Relaxed point defects in Mg8ZnN6 (P63/mcm)

Each is one defect in a periodic cell, named by the atoms that it adds and removes. Nearby atoms may have rearranged, and its site needn't be the most stable one. Unless it was free, the lattice is the bulk crystal's, which may come from another functional.

B in place of one N atom (BMg48N35Zn6, charge +4), loosely relaxed in r2SCAN:
90
Lattice="8.9121 5.1454 0 0 10.2908 0 0 0 12.1677" pbc="T T T"
N 2.956 5.109 0.029
N 5.919 13.668 0.141
N 2.947 8.573 0.239
N 8.895 8.577 0.189
N 8.751 5.105 0.768
Mg 1.994 10.371 0.844
Mg 7.753 6.923 0.851
Mg 5.071 8.552 0.941
Mg 7.877 10.404 0.932
Mg 7.958 13.477 0.873
Mg 2.134 3.377 1.015
Mg 4.844 5.234 0.999
Mg 1.896 6.697 1.013
Mg 4.901 11.905 0.988
B 8.279 5.043 2.269
Mg 3.048 8.486 2.74
Mg 8.852 8.616 2.705
Mg 5.97 3.478 2.772
N 8.042 6.467 2.918
N 8.009 14.04 2.914
N 5.019 8.55 3.021
Zn 5.994 10.243 3.035
N 7.951 10.337 3.017
Zn 1.11 1.076 3.113
N 1.897 3.248 3.082
Zn 2.931 5.138 3.139
N 4.885 5.11 3.056
N 1.965 6.858 3.059
N 5.146 12 3.06
Mg 5.94 6.787 3.326
Mg 8.896 12.098 3.319
Mg 3.305 1.92 3.599
Mg 4.943 5.02 5.129
Mg 2.095 6.908 5.127
Mg 4.932 8.646 5.108
Mg 7.942 10.198 5.102
Mg 7.926 13.951 5.093
Mg 1.853 3.514 5.168
Mg 8.044 6.805 5.166
Mg 5.31 12.017 5.15
Mg 2.026 10.181 5.304
N 5.993 6.832 5.859
N 0.023 6.912 5.853
N 3.055 12.006 5.862
N 2.977 5.134 6.04
N 0.067 10.308 6.135
N 6.022 10.278 6.076
N 0.012 3.403 6.196
N 3.018 8.574 6.228
N 6.022 13.745 6.199
Mg 3.908 3.397 7.028
Mg 4.054 6.766 7.04
Mg 6.871 8.544 7.027
Mg 4.103 10.393 7.046
Mg 1.05 1.65 7.095
Mg 6.984 5.222 7.104
Mg 1.056 5.256 7.061
Mg 0.884 8.533 7.095
Mg 7.102 11.96 7.051
Mg 3.008 8.571 8.85
Mg 8.909 8.585 8.875
Mg 5.957 13.698 8.905
Zn 5.968 10.276 9.035
N 3.968 3.415 9.103
N 1.019 5.132 9.117
Zn 2.99 5.12 9.097
N 3.968 6.827 9.113
N 6.933 8.567 9.087
N 4.002 10.279 9.096
N 6.944 11.976 9.089
N 0.984 1.702 9.157
N 6.971 5.119 9.19
N 1.013 8.567 9.174
Zn 0.023 10.272 9.184
Mg 5.959 6.851 9.337
Mg 2.992 11.978 9.283
Mg 8.91 11.979 9.362
Mg 6.959 8.709 11.118
Mg 4.035 10.199 11.142
Mg 6.76 11.965 11.115
Mg 0.981 1.951 11.161
Mg 4.012 3.473 11.171
Mg 1.043 5.038 11.183
Mg 6.805 5.01 11.235
Mg 3.876 6.83 11.177
Mg 1.18 8.424 11.187
N 0.014 6.813 11.997
N 5.909 6.851 12.029
N 2.941 11.981 12.036
N 5.931 10.279 12.157

B in place of one N atom (BMg48N35Zn6, charge +1, atomic moments summing to 0.4 μB), loosely relaxed in r2SCAN:
90
Lattice="8.9121 5.1454 0 0 10.2908 0 0 0 12.1677" pbc="T T T"
N 5.962 10.267 0.026
N 2.982 5.088 0.086
N 2.992 11.954 0.106
N 0.015 6.84 0.18
N 5.987 6.822 0.194
Mg 1.935 10.141 0.688
Mg 8.117 6.81 0.912
Mg 2.071 6.881 0.926
Mg 7.904 13.867 0.946
Mg 1.893 3.4 1.021
Mg 4.983 4.996 0.957
Mg 4.884 8.627 0.956
Mg 7.889 10.182 1.009
Mg 5.045 12.021 0.97
Mg 0.007 6.93 2.754
Mg 6.065 6.87 2.759
Mg 2.937 11.637 2.768
B 0.593 1.747 2.882
N 5.076 5.111 3.045
N 1.979 6.826 3.047
N 8.05 7.075 3.036
N 4.98 8.531 3.043
Zn 0.727 9.959 2.979
Zn 5.879 10.279 3.049
N 4.893 12.005 3.049
N 8.066 13.866 3.032
N 1.585 2.851 3.068
Zn 3.278 5.528 3.056
N 7.827 10.477 3.086
Mg 2.988 8.589 3.237
Mg 6.045 13.661 3.288
Mg 8.753 8.86 3.589
Mg 2.108 3.315 5.082
Mg 5.002 5.2 5.141
Mg 7.915 6.725 5.119
Mg 1.912 6.816 5.148
Mg 5.052 8.526 5.123
Mg 4.846 11.921 5.13
Mg 8.111 13.782 5.12
Mg 7.798 10.599 5.17
Mg 1.987 10.325 5.307
N 8.907 8.616 5.873
N 5.971 13.714 5.918
N 2.99 5.107 6.002
N 3.004 8.531 6.053
N 5.931 10.309 6.101
N 5.982 6.838 6.185
N 0.011 6.895 6.244
N 0.019 10.299 6.182
N 2.981 11.999 6.272
Mg 1.032 5.026 7.021
Mg 7.016 8.649 7.027
Mg 0.893 1.747 7.083
Mg 4.022 3.492 7.066
Mg 6.99 5.046 7.089
Mg 3.887 6.843 7.07
Mg 1.066 8.612 7.12
Mg 4.046 10.149 7.106
Mg 6.803 12.089 7.097
Mg 0.005 6.82 8.883
Mg 5.963 6.851 8.908
Mg 2.987 11.974 8.89
N 0.994 1.698 9.104
N 3.959 3.416 9.134
N 1.021 5.118 9.115
Zn 2.98 5.123 9.128
N 6.942 5.126 9.123
N 3.981 6.804 9.132
N 0.995 8.538 9.125
N 6.941 8.571 9.113
N 3.998 10.262 9.135
Zn 5.97 10.276 9.12
N 6.934 11.986 9.149
Zn 0.016 10.263 9.152
Mg 0.007 3.42 9.324
Mg 2.989 8.54 9.392
Mg 5.942 13.709 9.374
Mg 1.063 1.658 11.128
Mg 0.848 8.46 11.126
Mg 3.855 3.38 11.203
Mg 1.029 5.173 11.212
Mg 6.967 5.226 11.158
Mg 4.05 6.735 11.197
Mg 6.871 8.542 11.203
Mg 4.07 10.364 11.162
Mg 7.015 11.914 11.218
N 3.001 8.51 11.913
N 0.018 3.41 12.022
N 5.958 13.699 12.048
N 8.908 15.396 11.976

B in place of one N atom (BMg48N35Zn6, charge +3, atomic moments summing to 0.5 μB), loosely relaxed in r2SCAN:
90
Lattice="8.9121 5.1454 0 0 10.2908 0 0 0 12.1677" pbc="T T T"
N 5.97 10.258 0.023
N 2.982 5.093 0.086
N 0.012 6.836 0.189
N 5.993 6.824 0.214
N 2.99 11.934 0.256
Mg 1.949 10.111 0.716
Mg 2.074 6.875 0.925
Mg 8.071 6.858 0.863
Mg 7.854 13.807 0.93
Mg 1.872 3.473 1.003
Mg 4.98 4.989 0.957
Mg 4.892 8.62 0.969
Mg 7.891 10.159 0.997
Mg 5.139 12.014 0.961
Mg 3.042 11.781 2.598
Mg 6.065 6.858 2.74
Mg 8.909 12.033 2.719
B 0.626 1.802 2.897
N 5.075 5.118 3.047
N 1.962 6.87 3.042
N 8.109 6.975 3.036
N 4.995 8.525 3.049
Zn 0.43 9.992 2.957
Zn 5.898 10.266 3.045
N 4.943 11.992 3.048
N 8.014 13.795 3.032
N 1.604 2.831 3.066
Zn 3.304 5.61 3.052
N 7.844 10.427 3.076
Mg 6.01 13.668 3.322
Mg 3.028 8.554 3.381
Mg 8.753 8.838 3.645
Mg 2.139 3.333 5.097
Mg 4.996 5.206 5.147
Mg 1.869 6.773 5.14
Mg 5.107 8.533 5.128
Mg 4.858 11.916 5.126
Mg 8.069 13.729 5.136
Mg 7.879 6.735 5.172
Mg 7.789 10.605 5.167
Mg 2 10.388 5.292
N 8.908 8.6 5.85
N 2.986 8.564 5.882
N 5.971 13.712 5.909
N 2.985 5.112 5.999
N 0.042 10.299 6.082
N 5.933 10.307 6.1
N 5.982 6.84 6.196
N 0.007 6.891 6.247
N 2.982 12 6.243
Mg 1.028 5.017 7.03
Mg 3.878 6.847 7.047
Mg 7.023 8.671 7.048
Mg 0.899 1.757 7.087
Mg 4.033 3.497 7.08
Mg 6.985 5.024 7.091
Mg 1.068 8.623 7.085
Mg 4.052 10.162 7.096
Mg 6.788 12.077 7.108
Mg 0.008 6.827 8.853
Mg 5.963 6.85 8.89
Mg 2.99 11.975 8.897
N 0.999 1.69 9.12
N 3.958 3.414 9.149
N 1.018 5.119 9.11
Zn 2.978 5.125 9.127
N 6.955 5.124 9.13
N 3.973 6.818 9.118
N 0.995 8.552 9.11
N 6.943 8.57 9.112
Zn 0.02 10.268 9.139
N 3.994 10.263 9.14
Zn 5.968 10.276 9.118
N 6.937 11.983 9.143
Mg 0.009 3.417 9.338
Mg 2.983 8.55 9.384
Mg 5.946 13.704 9.394
Mg 0.84 8.459 11.13
Mg 1.073 1.651 11.154
Mg 3.864 3.381 11.219
Mg 1.026 5.194 11.191
Mg 6.97 5.221 11.168
Mg 4.052 6.735 11.194
Mg 6.852 8.553 11.18
Mg 4.081 10.357 11.179
Mg 7.035 11.883 11.189
N 0.023 3.407 12.032
N 2.991 8.521 11.987
N 5.962 13.694 12.035
N 0.012 10.251 12.102

B in place of one N atom (BMg48N35Zn6, charge -2), relaxed in r2SCAN:
90
Lattice="8.9121 5.1454 0 0 10.2908 0 0 0 12.1677" pbc="T T T"
Mg 1.954 10.307 0.901
Mg 1.998 3.421 0.964
Mg 4.922 5.153 0.964
Mg 7.967 6.799 0.985
Mg 2.001 6.882 0.965
Mg 4.933 8.613 0.965
Mg 7.903 10.281 0.979
Mg 4.942 11.969 0.959
Mg 7.957 13.766 0.974
Mg 3.006 1.772 3.045
Mg 0.008 3.392 3.044
Mg 5.91 3.439 3.04
N 2 3.496 3.044
Zn 2.968 5.159 3.042
N 4.929 5.155 3.044
N 2 6.83 3.04
Mg 0.007 6.872 3.041
Mg 5.919 6.866 3.043
N 7.863 6.858 3.045
Mg 2.983 8.565 3.039
N 4.978 8.584 3.043
B 1.877 10.331 3.042
Zn 5.939 10.293 3.042
N 7.923 10.282 3.043
N 4.989 12.011 3.039
N 7.847 13.688 3.039
Zn 8.861 15.392 3.038
Mg 1.999 3.418 5.12
Mg 4.923 5.152 5.124
Mg 7.969 6.797 5.101
Mg 2.001 6.878 5.117
Mg 4.937 8.613 5.122
Mg 7.904 10.285 5.109
Mg 4.943 11.97 5.119
Mg 7.956 13.766 5.103
Mg 1.957 10.302 5.185
N 0.002 3.428 6.098
N 5.94 3.429 6.094
N 2.972 5.146 6.091
N 0.002 6.858 6.092
N 5.939 6.857 6.101
N 5.947 10.29 6.09
N 2.994 1.742 6.232
N 8.881 5.141 6.207
N 2.987 8.553 6.229
Mg 1.026 5.143 7.043
Mg 6.918 8.582 7.041
Mg 6.923 11.986 7.042
Mg 0.973 1.694 7.081
Mg 3.955 3.457 7.07
Mg 6.944 5.14 7.068
Mg 3.951 6.831 7.069
Mg 0.97 8.593 7.083
Mg 3.993 10.289 7.087
N 0.976 1.711 9.124
Mg 2.977 1.723 9.137
N 3.964 3.455 9.126
N 1.005 5.142 9.126
Zn 2.973 5.144 9.125
N 6.93 5.141 9.125
Zn 8.904 5.145 9.126
N 3.96 6.832 9.126
Mg -0.001 6.854 9.127
Mg 5.94 6.857 9.125
N 0.976 8.574 9.127
Mg 2.974 8.567 9.118
N 6.924 8.582 9.125
Mg 8.909 8.581 9.125
N 3.986 10.287 9.126
Zn 5.945 10.286 9.126
N 6.925 11.988 9.126
Mg 5.943 13.718 9.125
Mg 0.97 1.698 11.166
Mg 3.954 3.459 11.183
Mg 1.028 5.142 11.209
Mg 6.945 5.143 11.185
Mg 3.95 6.833 11.181
Mg 0.97 8.593 11.172
Mg 6.917 8.578 11.21
Mg 3.993 10.289 11.166
Mg 6.919 11.986 11.209
N 2.991 1.742 12.013
N 8.882 5.146 12.041
N 2.987 8.556 12.027
N 0 3.428 12.155
N 5.939 3.432 12.156
N 2.973 5.149 12.161
N 0 6.854 12.159
N 5.936 6.857 12.156
N 5.948 10.286 12.162

B in place of one N atom (BMg48N35Zn6), loosely relaxed in r2SCAN:
90
Lattice="8.9121 5.1454 0 0 10.2908 0 0 0 12.1677" pbc="T T T"
N 2.978 5.183 0.014
N 2.965 8.609 0.037
N 5.941 10.296 0.012
N 0.013 3.45 0.135
N 5.957 3.45 0.182
Mg 1.919 10.412 0.724
Mg 4.868 11.92 0.944
Mg 8.078 13.754 0.878
Mg 2.086 3.428 0.963
Mg 4.93 5.287 0.968
Mg 7.939 6.725 0.974
Mg 1.918 6.871 0.981
Mg 4.969 8.572 0.982
Mg 7.889 10.375 0.987
Mg 5.905 3.422 2.736
Mg 0.046 3.411 2.831
Mg 2.802 8.773 2.895
Zn 0.877 0.537 3.003
N 2.037 3.549 3.049
Zn 3.034 5.234 3.046
N 5.01 5.185 3.036
B 0.161 9.02 3.009
Zn 5.909 10.27 3.042
N 4.963 11.994 3.03
N 7.888 13.512 3.027
N 8.048 6.783 3.052
N 1.993 6.92 3.057
N 4.853 8.602 3.056
N 7.871 10.202 3.063
Mg 3.002 1.793 3.23
Mg 6.011 6.914 3.232
Mg 0.044 6.646 3.412
Mg 1.948 3.518 5.124
Mg 4.96 5.085 5.103
Mg 8.079 6.808 5.125
Mg 2.116 6.951 5.136
Mg 4.858 8.654 5.131
Mg 7.844 10.119 5.14
Mg 5.05 12.045 5.113
Mg 7.914 13.855 5.155
Mg 1.9 10.255 5.311
N 0.004 6.85 5.895
N 2.997 1.757 6.044
N 5.951 6.873 5.954
N 2.993 5.175 6.078
N 5.94 10.292 6.09
N 0.009 3.435 6.21
N 5.969 3.446 6.181
N 8.89 5.167 6.269
N 2.977 8.597 6.286
Mg 1.029 5.241 7.039
Mg 6.996 11.943 7.039
Mg 1.04 1.713 7.117
Mg 3.893 3.441 7.07
Mg 6.953 5.245 7.094
Mg 4.035 6.786 7.071
Mg 0.875 8.546 7.097
Mg 6.841 8.531 7.065
Mg 4.022 10.42 7.082
Mg 5.952 3.437 8.937
Mg 2.974 8.596 8.881
Mg 8.905 8.615 8.942
N 0.986 1.749 9.129
N 3.974 3.468 9.132
N 1.01 5.166 9.12
Zn 2.975 5.157 9.124
N 6.919 5.159 9.13
Zn 8.91 5.17 9.138
N 3.953 6.865 9.125
N 0.981 8.578 9.108
N 6.924 8.592 9.142
N 3.983 10.308 9.115
Zn 5.949 10.295 9.115
N 6.928 11.998 9.12
Mg 5.933 6.876 9.323
Mg 8.909 12.008 9.328
Mg 2.98 1.743 9.366
Mg 0.865 1.807 11.139
Mg 1.05 8.632 11.121
Mg 4.035 10.205 11.146
Mg 4.03 3.533 11.194
Mg 1.032 5.093 11.208
Mg 6.941 5.092 11.169
Mg 3.861 6.894 11.18
Mg 6.979 8.632 11.229
Mg 6.848 12.017 11.202
N 2.999 1.755 11.922
N 8.888 5.172 11.952
N 0.001 6.872 12.029
N 5.939 6.882 12.081

B in place of one N atom (BMg112N83Zn14, charge -1, atomic moments summing to 0.5 μB), relaxed in r2SCAN:
210
Lattice="5.9414 0 -12.1677 2.9707 15.4362 0 14.8535 5.1454 0" pbc="T T T"
N 9.008 1.657 -12.163
N 11.899 3.427 -12.154
N 8.968 5.17 -12.164
N 20.796 12.057 -12.159
N 14.877 15.423 -12.166
N 17.83 17.152 -12.165
N 20.79 18.859 -12.166
Mg 8.048 3.406 -11.203
Mg 13.877 3.453 -11.199
Mg 16.796 5.146 -11.2
Mg 10.882 5.153 -11.198
Mg 7.947 6.839 -11.189
Mg 13.875 6.844 -11.203
Mg 19.771 6.757 -11.178
Mg 10.907 8.598 -11.197
Mg 16.82 8.609 -11.191
Mg 7.898 10.287 -11.199
Mg 13.83 10.289 -11.199
Mg 19.673 10.356 -11.195
Mg 10.904 11.977 -11.199
Mg 16.813 11.997 -11.198
Mg 13.874 13.738 -11.199
Mg 19.821 13.752 -11.2
Mg 10.878 15.421 -11.187
Mg 16.816 15.43 -11.202
Mg 13.898 17.105 -11.196
Mg 19.821 17.132 -11.2
Mg 22.789 18.874 -11.2
Mg 5.941 3.424 -9.394
N 4.947 1.682 -9.097
Mg 8.921 1.704 -9.103
N 7.95 3.435 -9.11
Mg 11.882 3.428 -9.134
N 13.871 3.44 -9.124
Zn 8.912 5.137 -9.121
N 10.884 5.146 -9.125
Zn 14.85 5.145 -9.128
N 16.813 5.147 -9.121
N 7.936 6.848 -9.119
N 13.868 6.845 -9.134
Mg 5.946 6.857 -9.128
Mg 11.882 6.861 -9.121
Mg 17.818 6.864 -9.112
Mg 8.915 8.576 -9.113
N 10.902 8.589 -9.122
Mg 14.846 8.576 -9.087
N 16.832 8.591 -9.126
N 7.907 10.288 -9.124
Zn 11.879 10.291 -9.124
N 13.842 10.293 -9.131
Zn 17.819 10.293 -9.107
N 19.779 10.303 -9.108
Mg 8.91 12.003 -9.121
N 10.897 11.99 -9.124
Mg 14.846 12.005 -9.114
N 16.83 11.996 -9.12
N 7.929 13.727 -9.125
Mg 11.884 13.714 -9.118
N 13.87 13.734 -9.123
Mg 17.827 13.714 -9.12
N 19.815 13.736 -9.123
Zn 8.913 15.435 -9.109
N 10.881 15.426 -9.117
Zn 14.863 15.429 -9.123
N 16.827 15.432 -9.125
Zn 20.794 15.438 -9.124
N 13.882 17.129 -9.118
N 19.814 17.141 -9.124
Mg 17.826 17.15 -9.127
Mg 20.794 18.872 -9.121
Mg 4.986 1.732 -7.057
Mg 7.889 3.453 -7.063
Mg 4.95 5.105 -7.064
Mg 10.862 5.141 -7.054
Mg 7.936 6.833 -7.05
Mg 13.874 6.829 -7.064
Mg 16.854 8.598 -7.059
Mg 7.894 10.289 -7.05
Mg 13.83 10.294 -7.06
Mg 10.904 11.98 -7.05
Mg 7.933 13.748 -7.054
Mg 13.877 13.745 -7.05
Mg 19.821 13.733 -7.051
Mg 16.812 15.434 -7.052
Mg 19.816 17.13 -7.052
Mg 16.846 18.89 -7.053
Mg 16.802 5.161 -7.044
Mg 10.92 8.596 -7.044
Mg 16.844 11.97 -7.045
Mg 10.866 15.433 -7.048
Mg 13.88 17.13 -7.049
N 14.85 8.575 -6.161
N 11.881 3.427 -6.081
N 8.909 5.147 -6.081
N 14.848 5.147 -6.086
N 5.949 6.859 -6.076
N 11.887 6.855 -6.094
N 17.823 6.871 -6.077
N 8.915 8.576 -6.086
N 5.941 10.29 -6.084
N 11.885 10.293 -6.084
N 17.825 10.281 -6.087
N 8.909 12.006 -6.085
N 14.846 12.006 -6.091
N 5.94 13.724 -6.086
N 11.882 13.72 -6.083
N 17.825 13.717 -6.083
N 8.917 15.436 -6.081
N 14.856 15.435 -6.082
N 11.881 17.145 -6.08
N 17.825 17.15 -6.082
N 5.946 3.43 -6.006
Mg 6.922 1.685 -5.106
Mg 3.943 3.458 -5.109
Mg 9.874 3.453 -5.124
Mg 12.898 5.149 -5.118
Mg 6.964 5.151 -5.105
Mg 3.954 6.821 -5.121
Mg 9.896 6.838 -5.116
Mg 15.804 6.879 -5.104
Mg 6.922 8.597 -5.115
Mg 12.905 8.596 -5.105
Mg 9.928 10.288 -5.115
Mg 15.849 10.251 -5.11
Mg 6.913 11.985 -5.116
Mg 12.858 11.983 -5.119
Mg 9.887 13.743 -5.117
Mg 15.833 13.739 -5.118
Mg 6.962 15.446 -5.125
Mg 12.9 15.437 -5.116
Mg 18.842 15.43 -5.115
Mg 15.832 17.128 -5.116
Mg 18.799 18.897 -5.114
Mg 2.979 1.715 -3.069
Mg 5.95 3.429 -3.081
Zn 2.975 5.143 -3.054
N 15.847 6.834 -3.056
N 12.845 8.594 -3.06
Zn 11.874 10.294 -3.059
N 15.871 10.31 -3.071
Mg 14.847 12.007 -3.06
Mg 14.85 18.864 -3.055
N 3.964 3.443 -3.042
N 9.893 3.442 -3.046
N 6.951 5.147 -3.035
Zn 8.915 5.146 -3.043
N 12.886 5.14 -3.049
Zn 14.856 5.149 -3.047
N 3.964 6.847 -3.045
N 9.893 6.847 -3.045
Mg 5.949 6.862 -3.044
Mg 11.885 6.86 -3.038
N 6.927 8.592 -3.043
Mg 8.915 8.577 -3.035
N 3.974 10.285 -3.043
Zn 5.939 10.29 -3.041
N 9.904 10.3 -3.046
N 6.916 11.995 -3.044
Mg 8.903 12.013 -3.048
N 12.858 12 -3.05
Mg 5.937 13.726 -3.046
N 9.894 13.734 -3.045
Mg 11.88 13.726 -3.049
N 15.836 13.736 -3.045
Mg 17.825 13.712 -3.046
N 6.953 15.432 -3.05
Zn 8.914 15.436 -3.045
N 12.889 15.437 -3.043
Zn 14.854 15.435 -3.046
N 9.9 17.134 -3.035
N 15.835 17.138 -3.044
Mg 17.823 17.145 -3.047
Mg 11.885 17.15 -3.043
N 18.803 18.872 -3.043
Mg 14.854 8.581 -2.773
Mg 1.076 1.621 -0.967
Mg 3.976 3.444 -0.978
Mg 9.889 3.452 -0.97
Mg 6.959 5.139 -0.966
Mg 12.897 5.137 -0.979
Mg 3.966 6.84 -0.969
Mg 9.879 6.83 -0.97
Mg 6.918 8.599 -0.969
Mg 12.746 8.653 -0.969
Mg 3.984 10.285 -0.968
Mg 9.898 10.314 -0.969
Mg 15.928 10.364 -0.99
Mg 6.91 11.987 -0.966
Mg 12.842 11.993 -0.978
Mg 3.945 13.729 -0.967
Mg 9.889 13.748 -0.97
Mg 15.828 13.749 -0.967
Mg 6.982 15.43 -0.97
Mg 12.9 15.439 -0.968
Mg 9.895 17.13 -0.966
Mg 15.828 17.128 -0.969
N 8.905 5.138 0
N 11.828 6.831 -0.011
N 5.952 6.868 0
N 2.977 8.579 -0.002
N 8.896 8.578 -0.013
B 14.85 8.577 0
N 5.936 10.288 -0.001
N 11.784 10.348 -0.001
N 2.97 11.991 0.001
N 8.885 12.02 -0.003
N 5.94 13.709 0.001
N 11.882 13.731 -0.001
N 2.971 15.383 -0.003
N 14.854 15.446 0

Si in place of one N atom (Mg48N35SiZn6, charge -1), loosely relaxed in r2SCAN:
90
Lattice="8.9121 5.1454 0 0 10.2908 0 0 0 12.1677" pbc="T T T"
N 5.941 3.429 0.003
N 5.868 6.818 0.002
N 0.001 10.195 -0.001
N 3.04 11.964 0
Mg 2.22 3.465 0.998
Mg 4.93 5.168 0.958
Mg 7.828 6.636 0.998
Mg 2.019 6.859 1.007
Mg 4.939 8.612 1.008
Mg 1.96 10.265 1.009
Mg 7.776 10.487 0.997
Mg 4.945 11.98 0.957
Mg 7.951 13.729 0.957
Mg 0 3.43 2.749
Mg 5.942 3.431 3.014
N 4.942 5.149 3.045
N 4.955 12 3.043
N 7.93 13.731 3.045
N 2.02 3.444 3.071
Zn 2.975 5.147 3.08
N 7.912 6.824 3.07
Mg 0.012 6.864 3.086
N 1.997 6.853 3.075
Mg 5.933 6.868 3.085
Mg 2.97 8.576 3.139
N 4.952 8.597 3.076
Zn -0.001 10.288 3.079
N 1.965 10.285 3.075
Zn 5.938 10.295 3.078
N 7.893 10.321 3.068
Mg 2.969 11.996 3.084
Mg 1.943 3.456 5.096
Mg 4.929 5.141 5.113
Mg 1.984 6.821 5.14
Mg 7.962 6.881 5.095
Mg 4.985 8.601 5.142
Mg 7.92 10.246 5.094
Mg 1.945 10.311 5.141
Mg 4.969 11.99 5.111
Mg 7.928 13.745 5.113
N 0 0.003 6.082
N 2.97 1.714 6.085
N 5.941 3.43 6.088
N 2.967 5.143 6.082
N 0 6.858 6.082
N 5.942 6.86 6.084
N 2.969 8.573 6.074
N 8.911 8.575 6.081
N 5.945 10.288 6.083
Mg 3.927 3.452 7.024
Mg 6.968 5.157 7.024
Mg 6.926 11.963 7.025
Mg 0.946 1.734 7.069
Mg 0.992 5.096 7.069
Mg 3.941 6.841 7.052
Mg 0.984 8.596 7.052
Mg 6.97 8.599 7.07
Mg 3.983 10.279 7.052
Mg 5.94 3.429 9.033
N 1 1.672 9.094
Mg 2.979 1.72 9.073
N 3.959 3.444 9.089
Zn 2.973 5.146 9.086
N 6.948 5.133 9.09
N 1.018 5.17 9.094
N 3.957 6.846 9.12
Mg 5.944 6.848 9.072
N 0.984 8.58 9.12
N 6.891 8.583 9.094
Zn 0.002 10.285 9.085
N 3.969 10.288 9.121
Zn 5.936 10.29 9.087
N 6.915 11.993 9.09
Mg 8.901 12.009 9.075
Mg 2.97 8.573 9.156
Mg 8.911 8.575 9.414
Mg 1.082 1.488 11.166
Mg 3.972 3.456 11.156
Mg 6.952 5.114 11.157
Mg 1.138 5.337 11.166
Mg 3.97 6.827 11.208
Mg 0.961 8.58 11.207
Mg 6.688 8.6 11.167
Mg 3.98 10.31 11.207
Mg 6.896 11.995 11.158
N 3.054 5.19 12.165
N 0 6.943 12.165
N 2.971 8.576 12.159
Si 8.911 8.575 12.165
N 5.86 10.336 12.166

Si in place of one N atom (Mg48N35SiZn6, charge +3, atomic moments summing to 1 μB), relaxed in r2SCAN:
90
Lattice="8.9121 5.1454 0 0 10.2908 0 0 0 12.1677" pbc="T T T"
N 5.908 10.215 0.054
N 5.95 6.792 0.234
N 8.893 11.918 0.157
N 2.925 5.006 0.291
Mg 1.99 10.237 0.789
Mg 1.883 3.122 0.852
Mg 4.996 4.981 0.92
Mg 8.13 6.767 0.913
Mg 1.988 6.908 0.927
Mg 4.813 8.62 0.936
Mg 4.918 11.948 0.918
Mg 7.878 10.091 0.962
Mg 7.845 13.699 0.959
Mg 2.838 4.802 2.631
Mg 6.165 6.83 2.607
Mg 8.868 11.905 2.821
N 2.107 2.978 3.024
N 4.878 5.18 3.028
N 8.064 6.695 3.01
N 1.991 6.79 3.035
N 4.819 8.514 3.034
N 7.896 10.149 3.034
Si 2.994 11.74 3.034
N 7.842 13.605 3.035
Zn 0.018 10.099 3.05
Zn 5.927 10.239 3.051
N 4.753 11.948 3.053
Mg 2.651 8.939 3.249
Mg 0.041 3.286 3.329
Mg 5.862 3.395 3.304
Zn 3.886 6.839 3.283
Mg 1.859 6.747 5.148
Mg 7.835 6.677 5.101
Mg 4.99 8.528 5.15
Mg 7.876 10.293 5.114
Mg 7.987 13.628 5.115
Mg 2.102 3.293 5.188
Mg 4.916 5.161 5.167
Mg 4.829 11.878 5.203
Mg 1.916 10.422 5.34
N 2.919 8.546 5.938
N 8.908 8.499 5.862
N 5.902 13.657 5.886
N 2.944 5.088 6.048
N 5.916 10.227 6.041
N 8.867 15.376 6.119
N 5.904 6.802 6.183
N 8.882 11.929 6.168
N 2.957 11.98 6.353
Mg 6.962 8.556 7.048
Mg 0.807 1.729 7.088
Mg 4.004 3.459 7.098
Mg 0.995 4.997 7.065
Mg 6.934 4.992 7.065
Mg 3.842 6.808 7.069
Mg 0.984 8.549 7.071
Mg 3.994 10.137 7.094
Mg 6.85 11.941 7.056
Mg 5.917 6.785 8.933
Mg 2.944 11.947 8.897
Mg 8.894 11.92 8.993
N 0.933 1.643 9.072
N 3.943 3.393 9.132
Zn 2.949 5.08 9.12
N 6.916 5.068 9.122
N 0.954 8.507 9.116
N 6.899 8.508 9.126
N 3.963 10.209 9.101
Zn 5.935 10.215 9.11
N 6.905 11.914 9.132
Zn 8.886 15.359 9.065
N 0.995 5.068 9.16
N 3.93 6.775 9.153
Mg 2.94 8.508 9.307
Mg 5.926 13.642 9.315
Mg 8.88 8.519 9.352
Mg 1.011 1.517 11.05
Mg 4.018 10.304 11.108
Mg 3.863 3.353 11.165
Mg 6.978 5.14 11.168
Mg 3.997 6.732 11.216
Mg 0.859 8.493 11.159
Mg 6.82 8.465 11.208
Mg 6.955 11.848 11.212
Mg 1.02 5.11 11.254
N 2.949 8.505 12.03
N 8.908 8.458 12.021
N 2.954 11.912 12.028
N 0.006 10.205 12.127
N 5.917 13.643 12.079
